Relaxed structures: Cmce Ga(001) on Pm-3m YMg(110)

5 cells of Ga(001) on 4 of YMg(110), with [3-10] along [001]; the film is strained by −0.5% and −2.6% in the plane and +1.9% along its normal. The learned potential PET-MAD placed the film on the substrate, for up to three pairs of terminations. DFT then relaxed up to 6 Å on each side of the interface, with the rest of the substrate held and the rest of the film rigid, and the same atoms of each slab alone.

The interface (Ga60Mg20Y20), relaxed in r2SCAN+rVV10:
100
Lattice="-7.6049 0 0 -3.8025 -10.755 0 0 0 38.4" pbc="T T F"
Mg -9.508 -8.076 6.875
Mg -5.705 -8.076 6.875
Mg -5.705 -2.698 6.875
Mg -1.903 -2.698 6.875
Y -7.606 -5.388 7.035
Y -3.804 -5.388 7.035
Y -7.606 -0.011 7.035
Y -3.804 -0.011 7.035
Y -7.609 -8.068 9.544
Y -3.807 -8.068 9.544
Y -7.609 -2.69 9.544
Y -3.807 -2.69 9.544
Mg -5.704 -5.378 9.631
Mg -1.901 -5.378 9.631
Mg -5.704 0 9.631
Mg -1.901 0 9.631
Mg -9.506 -8.066 12.26
Mg -5.704 -8.066 12.26
Y -7.605 -5.378 12.26
Y -3.803 -5.378 12.26
Mg -5.704 -2.689 12.26
Mg -1.901 -2.689 12.26
Y -3.802 0 12.26
Y 0 0 12.26
Y -7.517 -8.054 14.798
Mg -1.965 -5.349 14.836
Y -7.528 -2.696 14.778
Y -3.715 -8.03 15.013
Y -3.751 -2.718 14.977
Mg -5.69 -5.383 15.055
Mg -5.645 -0.015 15.322
Mg -1.886 -0.001 15.277
Mg -1.425 -2.414 17.349
Mg -8.93 -8.469 17.427
Y -8.091 -5.387 17.502
Mg -6.074 -2.809 17.53
Mg -6.04 -7.859 17.571
Y -3.938 -5.382 17.962
Y -3.841 -10.102 18.154
Y -3.836 -0.766 18.281
Ga -10.112 -7.471 19.553
Ga -2.384 -3.395 19.617
Ga -6.27 -5.422 19.7
Ga -6.296 -9.547 19.846
Ga -6.317 -1.222 19.837
Ga -8.922 -9.682 20.204
Ga -1.279 -1.192 20.177
Ga -4.906 -7.524 20.327
Ga -4.896 -3.36 20.276
Ga -8.741 -5.528 20.43
Ga -10.747 -8.933 21.911
Ga -6.823 -6.775 22.017
Ga -3.057 -4.582 21.974
Ga -6.81 -2.547 22.006
Ga -3.067 -0.335 21.954
Ga -8.063 -8.804 22.625
Ga -0.438 -0.279 22.62
Ga -4.218 -2.354 22.718
Ga -4.183 -6.628 22.756
Ga -8.035 -4.508 22.763
Ga -6.142 -9.848 24.214
Ga -9.915 -7.713 24.24
Ga -6.161 -1.233 24.239
Ga -6.133 -5.545 24.273
Ga -2.358 -3.378 24.27
Ga -8.801 -9.971 25.021
Ga -4.998 -7.82 25.021
Ga -8.801 -5.669 25.021
Ga -4.998 -3.518 25.021
Ga -1.196 -1.367 25.021
Ga -10.702 -8.893 26.544
Ga -6.9 -6.742 26.544
Ga -3.097 -4.591 26.544
Ga -6.9 -2.44 26.544
Ga -3.097 -0.289 26.544
Ga -8.094 -8.755 27.275
Ga -4.292 -6.604 27.275
Ga -8.094 -4.452 27.275
Ga -4.292 -2.301 27.275
Ga -0.489 -0.15 27.275
Ga -6.23 -9.974 28.942
Ga -10.032 -7.823 28.942
Ga -6.23 -5.672 28.942
Ga -2.427 -3.521 28.942
Ga -6.23 -1.37 28.942
Ga -8.788 -10.08 29.498
Ga -4.986 -7.929 29.498
Ga -8.788 -5.778 29.498
Ga -4.986 -3.627 29.498
Ga -1.183 -1.476 29.498
Ga -7.215 -10.503 31.544
Ga -4.767 -10.434 31.515
Ga -3.412 -8.352 31.544
Ga -8.57 -8.284 31.515
Ga -7.215 -6.201 31.544
Ga -4.767 -6.133 31.515
Ga -3.412 -4.05 31.544
Ga -8.57 -3.981 31.515
Ga -7.215 -1.899 31.544
Ga -4.767 -1.83 31.515

The strained slab of Cmce Ga(001) alone (Ga60), relaxed in r2SCAN+rVV10:
60
Lattice="-7.6049 0 0 -3.8025 -10.755 0 0 0 25.6" pbc="T T F"
Ga -8.909 -9.363 7.028
Ga -6.453 -9.296 7.013
Ga -5.107 -7.212 7.028
Ga -2.65 -7.145 7.014
Ga -8.91 -5.06 7.027
Ga -6.453 -4.995 7.015
Ga -5.107 -2.91 7.028
Ga -2.651 -2.843 7.013
Ga -1.305 -0.758 7.027
Ga -6.454 -0.692 7.015
Ga -10.579 -9.02 9.01
Ga -6.776 -6.869 9.011
Ga -2.974 -4.718 9.01
Ga -6.776 -2.567 9.011
Ga -2.974 -0.416 9.01
Ga -7.989 -8.908 9.63
Ga -4.186 -6.757 9.63
Ga -7.989 -4.606 9.63
Ga -4.186 -2.455 9.63
Ga -0.384 -0.304 9.63
Ga -6.037 -9.83 11.251
Ga -9.84 -7.679 11.251
Ga -6.038 -5.528 11.251
Ga -2.235 -3.377 11.251
Ga -6.037 -1.226 11.251
Ga -8.674 -9.966 12.041
Ga -4.872 -7.815 12.041
Ga -8.674 -5.664 12.041
Ga -4.872 -3.513 12.041
Ga -1.07 -1.362 12.041
Ga -10.576 -8.888 13.565
Ga -6.774 -6.737 13.565
Ga -2.971 -4.586 13.565
Ga -6.774 -2.435 13.565
Ga -2.971 -0.284 13.565
Ga -7.968 -8.749 14.296
Ga -4.165 -6.598 14.296
Ga -7.968 -4.447 14.296
Ga -4.165 -2.296 14.296
Ga -0.363 -0.145 14.296
Ga -6.104 -9.969 15.963
Ga -9.906 -7.818 15.963
Ga -6.104 -5.667 15.963
Ga -2.301 -3.516 15.963
Ga -6.104 -1.365 15.963
Ga -8.662 -10.075 16.518
Ga -4.859 -7.924 16.518
Ga -8.662 -5.773 16.518
Ga -4.859 -3.622 16.518
Ga -1.057 -1.471 16.518
Ga -4.641 -10.429 18.535
Ga -8.443 -8.278 18.535
Ga -4.641 -6.127 18.535
Ga -8.443 -3.976 18.535
Ga -4.641 -1.825 18.535
Ga -7.088 -10.498 18.564
Ga -3.286 -8.347 18.564
Ga -7.088 -6.196 18.564
Ga -3.286 -4.045 18.564
Ga -7.088 -1.894 18.564
